Relaxed point defects in InAsSe3 (Cmc21)

Each is one defect in a periodic cell, named by the atoms that it adds and removes. Nearby atoms may have rearranged, and its site needn't be the most stable one. Unless it was free, the lattice is the bulk crystal's, which may come from another functional.

One interstitial Mn atom (As10In10MnSe30, charge +3, atomic moments summing to 3.8 μB), loosely relaxed in r2SCAN+rVV10:
51
Lattice="7.7105 0 -6.597 5.7829 9.7066 0 5.7829 -9.7066 6.597" pbc="T T T"
Se 9.595 4.667 -5.256
Se 9.614 -1.571 -4.264
Se 11.555 8.111 -4.28
Se 7.711 1.53 -4.201
Se 11.475 1.526 -4.064
As 9.468 3.027 -3.305
In 13.524 6.559 -3.166
In 11.52 -3.154 -3.072
As 5.809 2.791 -3.081
In 9.608 6.67 -3.1
As 13.156 2.956 -2.975
Se 11.627 4.895 -2.059
Se 9.63 -4.757 -1.983
Se 7.766 4.867 -2.039
Se 17.295 1.521 -0.985
Se 5.843 1.552 -0.945
Se 13.369 1.633 -0.912
Se 9.638 1.733 -0.929
Se 11.558 -1.553 -0.754
Se 3.864 -1.487 -0.81
Se 15.359 -1.465 -0.803
Se 7.832 -1.43 -0.692
In 13.43 -6.595 0.048
In 9.596 -6.68 0.208
As 9.658 -3.123 0.166
As 13.476 -2.811 0.22
As 17.359 -2.808 0.199
As 7.752 6.864 0.216
As 5.799 -2.742 0.278
In 3.902 3.031 0.262
In 7.669 3.183 0.253
In 11.536 3.228 0.329
Mn 9.382 0.128 0.938
Se 11.51 -4.925 1.229
Se 5.736 4.857 1.207
Se 9.594 4.943 1.242
Se 7.728 -4.869 1.278
Se 11.216 1.338 2.288
Se 5.673 -1.543 2.379
Se 13.448 -1.549 2.351
Se 7.62 1.437 2.4
Se 9.711 -8.228 2.523
Se 9.602 -1.819 2.486
As 9.483 2.675 3.447
In 11.667 -3.241 3.461
As 7.982 -6.765 3.614
In 7.546 -3.115 3.587
Se 5.757 -4.842 4.531
Se 9.512 -5.018 4.562
Se 7.739 -8.121 5.649
Se 11.482 -1.596 5.687

One interstitial Mn atom (As10In10MnSe30, charge +1, atomic moments summing to 3.7 μB), loosely relaxed in r2SCAN+rVV10:
51
Lattice="7.7105 0 -6.597 5.7829 9.7066 0 5.7829 -9.7066 6.597" pbc="T T T"
Se 9.612 4.877 -5.328
Se 9.66 -1.568 -4.28
Se 11.531 8.216 -4.267
Se 11.538 1.532 -4.163
Se 7.689 1.528 -4.133
In 11.635 -3.09 -3.081
As 5.62 2.867 -3.136
As 9.466 2.893 -3.116
In 9.654 6.611 -3.118
In 13.468 6.703 -3.09
As 13.086 2.909 -2.93
Se 7.781 4.835 -2.057
Se 9.661 -4.716 -2.028
Se 11.613 4.855 -2.003
Se 5.592 1.529 -1.063
Se 9.704 1.553 -1.029
Se 13.398 1.649 -0.891
Se 3.849 -1.53 -0.848
Se 11.589 -1.491 -0.818
Se 15.412 -1.464 -0.849
Se 7.691 -1.446 -0.811
Se 17.345 1.558 -0.773
In 7.632 2.851 -0.09
In 9.581 -6.501 0.183
In 13.488 -6.531 0.244
As 13.554 -2.87 0.201
As 5.841 -2.784 0.219
As 9.702 -2.792 0.224
As 17.365 -2.723 0.188
In 3.831 3.205 0.218
As 7.742 6.835 0.219
In 11.458 3.174 0.336
Se 11.536 -4.832 1.215
Se 7.662 -4.843 1.259
Se 9.571 4.905 1.311
Se 5.715 4.959 1.286
Se 5.821 -1.547 2.331
Se 9.582 -8.162 2.42
Se 9.673 -1.611 2.363
Se 13.482 -1.608 2.35
Mn 7.554 3.668 2.406
Se 11.659 1.439 2.507
Se 7.927 1.27 2.561
As 7.654 -6.809 3.544
In 11.595 -3.16 3.512
In 7.741 -3.13 3.514
As 9.706 2.556 3.621
Se 5.853 -4.807 4.569
Se 9.703 -4.842 4.559
Se 7.692 -8.062 5.68
Se 11.555 -1.483 5.723

One interstitial Mn atom (As10In10MnSe30, charge -1, atomic moments summing to 2.4 μB), loosely relaxed in r2SCAN+rVV10:
51
Lattice="7.7105 0 -6.597 5.7829 9.7066 0 5.7829 -9.7066 6.597" pbc="T T T"
As 11.609 6.961 -6.372
Se 9.612 4.863 -5.316
Se 9.634 -1.584 -4.222
Se 11.539 1.477 -4.249
Se 11.547 8.236 -4.244
Se 7.731 1.538 -4.128
As 5.705 2.887 -3.131
As 9.557 2.872 -3.134
In 11.62 -3.113 -3.042
As 13.093 2.889 -2.991
In 9.673 6.669 -3.028
In 13.44 6.691 -3.028
Se 9.605 -4.74 -2.039
Se 7.787 4.861 -2.027
Se 11.522 5.078 -1.883
Se 5.647 1.548 -1.047
Se 9.714 1.546 -1.04
Se 13.447 1.617 -0.963
Se 11.573 -1.523 -0.781
Se 15.428 -1.503 -0.817
Se 17.259 1.605 -0.756
Se 3.838 -1.462 -0.737
Se 7.675 -1.438 -0.734
In 7.669 2.907 -0.05
In 13.471 -6.555 0.194
In 9.56 -6.493 0.18
As 13.565 -2.921 0.215
In 3.834 3.217 0.198
As 5.78 -2.804 0.256
As 9.662 -2.807 0.253
In 11.519 3.126 0.297
As 7.748 6.812 0.28
Se 7.665 -4.823 1.25
Se 11.556 -4.841 1.239
Se 5.745 4.926 1.347
Se 9.558 4.858 1.356
Se 11.966 1.343 2.302
Se 9.679 -8.143 2.438
Se 9.7 -1.653 2.395
Se 13.515 -1.636 2.375
Se 8.071 1.154 2.367
Se 5.795 -1.536 2.481
Mn 7.539 3.5 2.529
As 7.667 -6.913 3.474
In 11.628 -3.175 3.549
In 7.72 -3.143 3.535
As 9.62 2.502 3.537
Se 5.841 -4.818 4.58
Se 9.712 -4.81 4.578
Se 7.701 -8.082 5.665
Se 11.545 -1.485 5.756

One interstitial Mn atom (As10In10MnSe30, charge -3), loosely relaxed in r2SCAN+rVV10:
51
Lattice="7.7105 0 -6.597 5.7829 9.7066 0 5.7829 -9.7066 6.597" pbc="T T T"
As 11.614 6.989 -6.371
Se 9.594 4.862 -5.312
Se 11.428 1.456 -4.342
Se 9.638 -1.55 -4.24
Se 7.729 1.522 -4.151
Se 11.504 8.238 -4.227
As 9.627 2.774 -3.164
As 5.727 2.882 -3.125
As 13.301 2.946 -3.08
In 11.611 -3.07 -3.024
In 7.671 -2.956 -3.027
In 9.646 6.599 -2.997
Se 9.61 -4.723 -2.131
Se 7.771 4.861 -1.941
Se 11.568 5.082 -1.872
Se 5.629 1.508 -1.081
Se 9.718 1.498 -1.036
Se 13.47 1.652 -0.994
Se 15.422 -1.497 -0.813
Se 17.245 1.632 -0.776
Se 3.85 -1.487 -0.732
Se 11.589 -1.483 -0.743
Se 7.665 -1.426 -0.688
In 9.56 -6.461 0.13
In 7.646 2.757 0.072
In 13.465 -6.569 0.156
As 13.567 -2.934 0.23
As 5.747 -2.832 0.247
In 3.869 3.243 0.209
As 9.67 -2.79 0.253
In 11.523 3.114 0.275
As 7.728 6.744 0.293
Se 7.667 -4.796 1.242
Se 11.57 -4.823 1.26
Se 9.452 4.858 1.411
Se 5.81 4.959 1.399
Se 12.019 1.337 2.259
Se 9.691 -8.104 2.414
Se 9.73 -1.675 2.408
Se 13.522 -1.646 2.408
Se 8.1 1.082 2.381
Se 5.781 -1.505 2.52
Mn 7.506 3.492 2.539
As 7.659 -6.923 3.451
In 7.703 -3.133 3.526
As 9.493 2.587 3.473
In 11.655 -3.201 3.599
Se 5.844 -4.79 4.601
Se 9.694 -4.793 4.578
Se 7.714 -8.083 5.647
Se 11.492 -1.449 5.752

One interstitial Mn atom (As10In10MnSe30, charge +5, atomic moments summing to 3.8 μB), loosely relaxed in r2SCAN+rVV10:
51
Lattice="7.7105 0 -6.597 5.7829 9.7066 0 5.7829 -9.7066 6.597" pbc="T T T"
As 11.597 6.857 -6.4
Se 9.587 4.817 -5.356
Se 9.619 -1.589 -4.387
Se 11.553 8.113 -4.273
Se 7.659 1.455 -3.981
Se 11.568 1.664 -3.995
In 9.64 6.495 -3.249
In 11.597 -3.15 -3.133
As 5.643 2.873 -3.008
As 9.373 2.884 -2.968
In 13.431 6.563 -3.049
As 13.711 2.954 -2.928
Se 9.648 -4.892 -1.988
Se 7.789 4.852 -1.985
Se 11.589 4.904 -1.959
Se 3.902 -1.625 -0.903
Se 11.544 -1.576 -0.855
Se 9.586 1.585 -0.904
Se 13.549 1.622 -0.899
Se 17.36 1.589 -0.92
Se 7.753 -1.585 -0.823
Se 15.39 -1.552 -0.828
Se 5.741 1.651 -0.822
As 5.871 -3.056 0.139
As 7.662 6.7 0.146
As 9.651 -2.907 0.203
As 13.501 -2.896 0.168
In 13.465 -6.682 0.325
In 9.665 -6.637 0.327
In 11.552 3.03 0.252
In 7.718 3.071 0.341
In 3.84 3.199 0.293
Mn 3.882 -0.312 1.197
Se 7.663 -4.876 1.289
Se 11.55 -4.949 1.35
Se 9.657 4.843 1.273
Se 5.848 4.941 1.291
Se 5.773 -1.595 2.262
Se 9.562 -1.618 2.289
Se 13.479 -1.618 2.298
Se 9.644 -8.24 2.596
Se 7.751 1.515 2.61
Se 11.594 1.48 2.565
In 11.55 -3.059 3.459
As 7.648 -6.887 3.592
In 7.799 -3.232 3.564
As 9.668 2.865 3.583
Se 5.808 -4.833 4.622
Se 9.761 -4.845 4.622
Se 7.718 -8.102 5.734
Se 11.562 -1.55 5.776

One interstitial Mn atom (As10In10MnSe30, charge -2, atomic moments summing to 3.1 μB), loosely relaxed in r2SCAN+rVV10:
51
Lattice="7.7105 0 -6.597 5.7829 9.7066 0 5.7829 -9.7066 6.597" pbc="T T T"
As 11.597 6.933 -6.355
Se 9.649 4.845 -5.324
Se 11.558 1.161 -4.508
Se 9.645 -1.614 -4.213
Se 7.591 1.48 -4.219
Se 11.503 8.221 -4.212
As 10.096 2.639 -3.158
As 5.791 2.792 -3.238
In 9.682 6.573 -3.057
In 11.638 -3.094 -2.998
In 7.666 -2.896 -2.973
As 12.733 2.777 -3.028
Se 9.58 -4.674 -2.062
Se 7.792 4.884 -2.039
Se 11.615 5.226 -1.75
Se 5.71 1.521 -1.082
Se 9.809 1.524 -1.006
Se 13.366 1.667 -0.995
Se 3.845 -1.492 -0.751
Se 15.399 -1.476 -0.757
Se 17.213 1.632 -0.815
Se 11.576 -1.499 -0.734
Se 7.712 -1.36 -0.656
In 7.718 2.945 -0.103
In 9.551 -6.418 0.138
In 3.882 3.214 0.079
In 13.47 -6.583 0.222
As 13.573 -2.942 0.242
As 7.725 6.791 0.233
As 5.764 -2.814 0.289
As 9.668 -2.738 0.281
In 11.533 3.133 0.403
Se 7.664 -4.819 1.296
Se 11.564 -4.844 1.26
Se 9.61 4.942 1.33
Se 5.687 4.991 1.318
Se 8.013 1.201 2.325
Se 11.963 1.319 2.329
Se 9.62 -8.141 2.37
Se 13.523 -1.665 2.417
Se 9.701 -1.624 2.437
Mn 7.421 3.558 2.519
Se 5.806 -1.495 2.618
As 7.686 -6.937 3.463
As 9.54 2.54 3.516
In 11.626 -3.183 3.577
In 7.692 -3.1 3.596
Se 5.819 -4.809 4.625
Se 9.667 -4.736 4.575
Se 7.709 -8.105 5.656
Se 11.548 -1.475 5.783

One interstitial Mn atom (As10In10MnSe30, atomic moments summing to 3.1 μB), loosely relaxed in r2SCAN+rVV10:
51
Lattice="7.7105 0 -6.597 5.7829 9.7066 0 5.7829 -9.7066 6.597" pbc="T T T"
Se 9.616 4.888 -5.316
Se 11.503 8.241 -4.261
Se 9.627 -1.609 -4.24
Se 11.518 1.472 -4.247
Se 7.719 1.529 -4.149
In 11.632 -3.1 -3.076
As 5.648 2.894 -3.137
As 9.531 2.854 -3.15
In 13.421 6.701 -3.057
As 13.052 2.882 -2.987
In 9.622 6.674 -3.04
Se 9.638 -4.74 -2.063
Se 7.747 4.85 -2.051
Se 11.519 5.083 -1.916
Se 5.618 1.527 -1.076
Se 9.734 1.525 -1.051
Se 13.424 1.621 -0.921
Se 3.811 -1.456 -0.753
Se 11.57 -1.508 -0.813
Se 15.418 -1.475 -0.827
Se 7.668 -1.446 -0.762
Se 17.395 1.543 -0.785
In 7.67 2.848 -0.108
In 9.599 -6.512 0.117
In 13.501 -6.519 0.236
As 13.542 -2.879 0.208
As 5.767 -2.799 0.239
As 9.671 -2.819 0.214
As 17.36 -2.717 0.215
In 3.848 3.22 0.203
As 7.716 6.815 0.241
In 11.486 3.181 0.262
Se 7.674 -4.842 1.235
Se 11.536 -4.842 1.224
Se 9.552 4.886 1.331
Se 5.713 4.952 1.315
Se 9.605 -8.129 2.389
Se 9.693 -1.641 2.362
Se 13.472 -1.597 2.356
Se 5.782 -1.494 2.437
Mn 7.489 3.542 2.425
Se 8.101 1.2 2.511
Se 11.71 1.452 2.478
As 7.686 -6.788 3.524
In 11.601 -3.166 3.533
In 7.697 -3.094 3.489
As 9.764 2.533 3.585
Se 9.679 -4.835 4.541
Se 5.868 -4.8 4.58
Se 7.712 -8.049 5.664
Se 11.549 -1.483 5.734

One interstitial Mn atom (As10In10MnSe30, charge +2, atomic moments summing to 4.6 μB), loosely relaxed in r2SCAN+rVV10:
51
Lattice="7.7105 0 -6.597 5.7829 9.7066 0 5.7829 -9.7066 6.597" pbc="T T T"
As 11.588 6.867 -6.393
Se 9.578 4.742 -5.304
Se 9.613 -1.561 -4.274
Se 11.561 8.125 -4.279
Se 7.68 1.524 -4.189
Se 11.498 1.545 -4.102
As 9.458 3.003 -3.293
In 11.525 -3.142 -3.105
As 5.721 2.796 -3.076
In 9.618 6.644 -3.137
In 13.507 6.602 -3.105
As 13.154 2.969 -2.995
Se 11.618 4.844 -2.064
Se 9.643 -4.778 -2.014
Se 7.788 4.851 -2.047
Se 17.293 1.536 -0.966
Se 9.633 1.751 -0.954
Se 5.788 1.58 -0.934
Se 13.36 1.623 -0.94
Se 11.523 -1.562 -0.771
Se 3.862 -1.505 -0.849
Se 7.752 -1.522 -0.762
Se 15.358 -1.499 -0.814
In 13.426 -6.596 0.117
In 9.577 -6.676 0.204
As 9.634 -3.11 0.161
As 13.474 -2.837 0.23
In 3.859 3.097 0.23
As 7.745 6.867 0.216
As 5.778 -2.808 0.251
In 7.653 3.178 0.257
In 11.534 3.225 0.3
Mn 9.527 0.195 0.998
Se 11.503 -4.926 1.227
Se 5.736 4.862 1.227
Se 7.718 -4.875 1.276
Se 9.585 4.881 1.252
Se 9.606 -1.831 2.449
Se 5.733 -1.578 2.354
Se 13.416 -1.597 2.373
Se 7.738 1.451 2.408
Se 11.447 1.487 2.424
Se 9.635 -8.239 2.509
In 11.621 -3.281 3.517
As 9.549 2.756 3.49
As 7.814 -6.809 3.586
In 7.593 -3.156 3.593
Se 5.764 -4.843 4.541
Se 9.584 -4.954 4.56
Se 7.707 -8.123 5.652
Se 11.522 -1.574 5.725

One interstitial Mn atom (As10In10MnSe30, charge +4, atomic moments summing to 3.1 μB), loosely relaxed in r2SCAN+rVV10:
51
Lattice="7.7105 0 -6.597 5.7829 9.7066 0 5.7829 -9.7066 6.597" pbc="T T T"
Se 9.593 4.662 -5.24
Se 9.614 -1.568 -4.277
Se 11.557 8.115 -4.284
Se 7.718 1.53 -4.199
Se 11.491 1.534 -4.052
As 9.467 3.039 -3.302
In 13.523 6.561 -3.201
In 11.525 -3.142 -3.089
As 5.823 2.788 -3.092
In 9.596 6.7 -3.12
As 13.136 2.98 -2.959
Se 11.654 4.861 -2.054
Se 9.633 -4.748 -1.976
Se 7.784 4.873 -2.044
Se 17.292 1.519 -0.984
Se 5.842 1.564 -0.955
Se 13.354 1.637 -0.922
Se 9.659 1.706 -0.899
Se 3.881 -1.483 -0.814
Se 11.547 -1.549 -0.766
Se 15.345 -1.467 -0.798
Se 7.844 -1.437 -0.687
In 13.431 -6.593 0.048
As 9.675 -3.135 0.123
In 9.59 -6.707 0.228
As 13.458 -2.814 0.214
As 17.368 -2.81 0.197
In 7.684 3.174 0.245
As 7.766 6.868 0.208
As 5.821 -2.741 0.264
In 3.903 3.024 0.269
In 11.534 3.226 0.351
Mn 9.35 0.146 0.985
Se 11.497 -4.917 1.231
Se 5.743 4.859 1.197
Se 9.581 4.937 1.25
Se 7.733 -4.87 1.282
Se 13.433 -1.536 2.334
Se 11.191 1.344 2.331
Se 9.593 -1.862 2.408
Se 5.688 -1.553 2.361
Se 7.619 1.417 2.41
Se 9.719 -8.231 2.544
In 11.674 -3.232 3.474
As 9.459 2.675 3.465
As 7.99 -6.754 3.617
In 7.537 -3.121 3.603
Se 5.736 -4.852 4.53
Se 9.509 -5.003 4.573
Se 7.74 -8.113 5.642
Se 11.483 -1.588 5.691
